Relaxed structures from a DFT study of Cl substituting for Si at the (111) twin boundary in MnP-type NiSi

They can include metastable forms and reference structures, such as a clean host or a free molecule. Learned potentials proposed many of the starting structures, and made any amorphous part.

A bicrystal and its third vector (ClNi120Si119), relaxed in r2SCAN:
240
Lattice="10.3848 6.2326 -0.0004 -7.9396 6.2326 -0.0097 0.0129 -0.0231 25.4721" pbc="T T T"
Ni 0.099 1.309 -0.001
Ni -0.791 5.011 -0.003
Ni 5.317 5.01 0.016
Ni -1.732 7.546 -0.002
Ni 4.38 7.544 -0.001
Ni 3.484 11.246 -0.001
Si -4.023 7.248 1.128
Si 2.081 7.241 1.13
Si 8.193 7.24 1.133
Ni 2.181 2.549 1.301
Si -0.034 3.241 1.296
Si -2.476 4.264 1.335
Si 3.628 4.257 1.334
Ni 0.351 8.784 1.293
Ni 6.462 8.785 1.298
Si -1.865 9.475 1.308
Si 4.247 9.48 1.295
Si 1.796 10.496 1.331
Ni -4.697 5.043 1.538
Ni 1.406 5.039 1.534
Ni 7.514 5.04 1.558
Si -6.44 6.578 1.643
Si -0.332 6.581 1.646
Si 5.78 6.582 1.655
Ni -2.552 6.247 2.479
Ni 3.56 6.245 2.475
Ni 9.664 6.241 2.489
Ni 2.583 8.762 2.748
Ni -1.695 2.523 2.757
Ni -3.528 8.76 2.761
Si 2.139 2.164 3.503
Si 0.308 8.411 3.495
Si 6.425 8.409 3.503
Ni 0.43 3.688 3.659
Ni -1.405 9.926 3.679
Ni 4.712 9.932 3.656
Si -4.285 5.482 3.808
Si 1.82 5.475 3.79
Si 7.929 5.474 3.821
Si -1.819 4.496 3.885
Si 4.289 4.504 3.891
Si 2.456 10.724 3.894
Ni -6.518 6.233 3.995
Ni -0.408 6.241 3.991
Ni 5.7 6.245 4.008
Si -0.302 1.528 4.246
Si 3.982 7.778 4.221
Si -2.132 7.765 4.255
Ni -4.392 7.475 4.994
Ni 1.724 7.483 4.975
Ni 7.829 7.47 4.996
Ni -3.536 3.738 5.243
Ni 2.575 3.73 5.233
Ni 0.74 9.968 5.249
Si 0.308 3.421 5.941
Si 4.59 9.674 5.948
Si -1.522 9.67 5.966
Ni -1.391 4.962 6.162
Ni 4.71 4.963 6.193
Ni 2.875 11.186 6.191
Si 2.461 5.735 6.342
Si -6.109 6.702 6.308
Si -0.008 6.744 6.295
Si 6.108 6.727 6.328
Si -3.642 5.725 6.409
Si 8.562 5.721 6.419
Ni -0.426 1.253 6.537
Ni -2.258 7.496 6.533
Ni 3.867 7.512 6.49
Si -2.132 2.789 6.755
Si 3.98 2.795 6.772
Si 2.147 9.015 6.76
Ni 1.721 2.463 7.439
Ni -0.11 8.73 7.468
Ni 5.992 8.727 7.472
Ni -5.365 4.971 7.732
Ni 0.724 4.986 7.679
Ni 6.847 4.978 7.752
Si -1.523 4.682 8.442
Si 4.568 4.682 8.476
Ni 2.833 6.202 8.542
Si 2.766 10.905 8.488
Ni -3.237 6.211 8.728
Ni 8.986 6.202 8.739
Si 0.019 1.708 8.82
Si 4.265 7.939 8.805
Si -1.838 7.982 8.819
Si -5.464 6.972 8.905
Si 0.644 6.986 8.879
Si 6.775 6.994 8.892
Ni -2.229 2.528 9.053
Ni 3.86 2.531 9.074
Si 2.123 4.004 9.132
Ni 2.039 8.741 9.062
Si -3.949 4.045 9.229
Si 0.315 10.268 9.238
Ni -0.097 3.692 9.916
Ni 5.968 3.694 10.007
Ni 4.167 9.921 9.971
Ni 5.098 6.225 10.137
Ni -7.196 6.214 10.246
Ni -1.082 6.226 10.157
Si -3.294 5.866 11.083
Si 8.903 5.853 11.094
Ni -5.042 7.417 11.169
Ni 1.001 7.381 11.187
Ni 7.176 7.404 11.198
Cl 2.913 5.849 11.278
Si 0.678 1.967 11.389
Si -1.768 2.981 11.433
Ni -3.987 3.675 11.438
Ni 2.066 3.691 11.408
Si -1.171 8.16 11.388
Si 4.97 8.193 11.4
Si 2.492 9.2 11.429
Si 4.341 2.955 11.513
Ni 0.271 9.886 11.451
Si 0.102 5.097 11.634
Si -5.722 5.214 11.603
Si 6.468 5.202 11.623
Ni -1.001 1.199 12.725
Ni -2.835 7.393 12.746
Ni 2.373 11.122 12.734
Ni -1.956 4.851 12.815
Ni 3.284 7.444 12.817
Ni 4.291 4.8 13.033
Si -5.724 5.17 13.874
Si 0.434 5.2 13.861
Si 6.525 5.185 13.902
Si 0.682 1.924 14.078
Si -1.768 2.923 14.074
Si 4.348 2.858 14.126
Ni -3.986 3.634 14.055
Ni 2.131 3.641 14.056
Si -1.139 8.15 14.081
Si 4.984 8.152 14.101
Si 2.508 9.207 14.062
Ni 0.299 9.87 14.051
Ni -5.053 7.36 14.318
Ni 1.082 7.386 14.293
Ni 7.196 7.376 14.324
Si -3.314 5.839 14.433
Si 8.934 5.848 14.402
Si 2.806 5.85 14.508
Ni -7.182 6.172 15.248
Ni -1.059 6.165 15.237
Ni 5.036 6.173 15.265
Ni -0.088 3.669 15.502
Ni 6.015 3.653 15.536
Ni 4.181 9.886 15.513
Si -3.932 3.998 16.271
Si 2.173 3.994 16.28
Si 0.346 10.242 16.258
Ni -2.213 2.484 16.441
Ni 2.056 8.721 16.43
Ni 3.889 2.473 16.46
Si 0.033 1.694 16.642
Si -5.452 6.926 16.574
Si 0.665 6.936 16.568
Si 6.77 6.938 16.575
Si -1.798 7.908 16.643
Si 4.308 7.918 16.659
Ni -3.215 6.169 16.769
Ni 2.894 6.171 16.802
Ni 9.003 6.178 16.76
Si -1.488 4.646 17.002
Si 4.62 4.64 17.02
Si 2.786 10.884 17.006
Ni -5.345 4.929 17.762
Ni 0.761 4.937 17.759
Ni 6.877 4.935 17.763
Ni 1.744 2.44 18.015
Ni -0.088 8.677 18
Ni 6.021 8.673 18.018
Si -2.101 2.756 18.723
Si 4.002 2.752 18.739
Si 2.171 8.981 18.717
Ni -0.398 1.222 18.932
Ni 3.877 7.449 18.943
Ni -2.234 7.45 18.923
Si -3.625 5.684 19.084
Si 2.481 5.681 19.097
Si 8.597 5.688 19.083
Si -6.085 6.681 19.154
Si 0.022 6.688 19.156
Si 6.135 6.68 19.159
Ni -1.371 4.923 19.297
Ni 4.74 4.92 19.317
Ni 2.907 11.15 19.297
Si 0.337 3.392 19.52
Si -1.493 9.619 19.514
Si 4.611 9.618 19.524
Ni -3.512 3.692 20.233
Ni 2.595 3.691 20.245
Ni 0.765 9.927 20.226
Ni -4.362 7.43 20.48
Ni 1.746 7.434 20.484
Ni 7.855 7.434 20.479
Si -0.275 1.487 21.222
Si -2.107 7.722 21.224
Si 4.002 7.72 21.229
Ni -6.491 6.194 21.463
Ni -0.385 6.198 21.471
Ni 5.726 6.195 21.473
Si -1.794 4.453 21.584
Si 4.314 4.455 21.592
Si 2.482 10.684 21.583
Si -4.261 5.43 21.674
Si 1.844 5.436 21.678
Si 7.956 5.434 21.675
Ni 0.455 3.648 21.807
Ni -1.376 9.882 21.801
Ni 4.733 9.88 21.809
Si 2.164 2.125 21.978
Si 0.335 8.364 21.969
Si 6.445 8.359 21.971
Ni -1.668 2.48 22.712
Ni -3.499 8.714 22.705
Ni 2.608 8.714 22.714
Ni -2.525 6.201 22.979
Ni 3.584 6.201 22.995
Ni 9.691 6.2 22.986
Si -6.411 6.535 23.811
Si -0.304 6.536 23.82
Si 5.806 6.533 23.823
Ni -4.673 4.995 23.936
Ni 1.434 4.994 23.937
Ni 7.542 4.995 23.937
Si -2.452 4.215 24.138
Si 3.656 4.215 24.143
Si 1.823 10.449 24.139
Ni 2.21 2.504 24.179
Si -0.007 3.195 24.172
Ni 0.376 8.74 24.171
Ni 6.485 8.738 24.173
Si -1.838 9.433 24.174
Si 4.269 9.431 24.173
Si -3.997 7.198 24.332
Si 2.106 7.2 24.338
Si 8.217 7.197 24.338
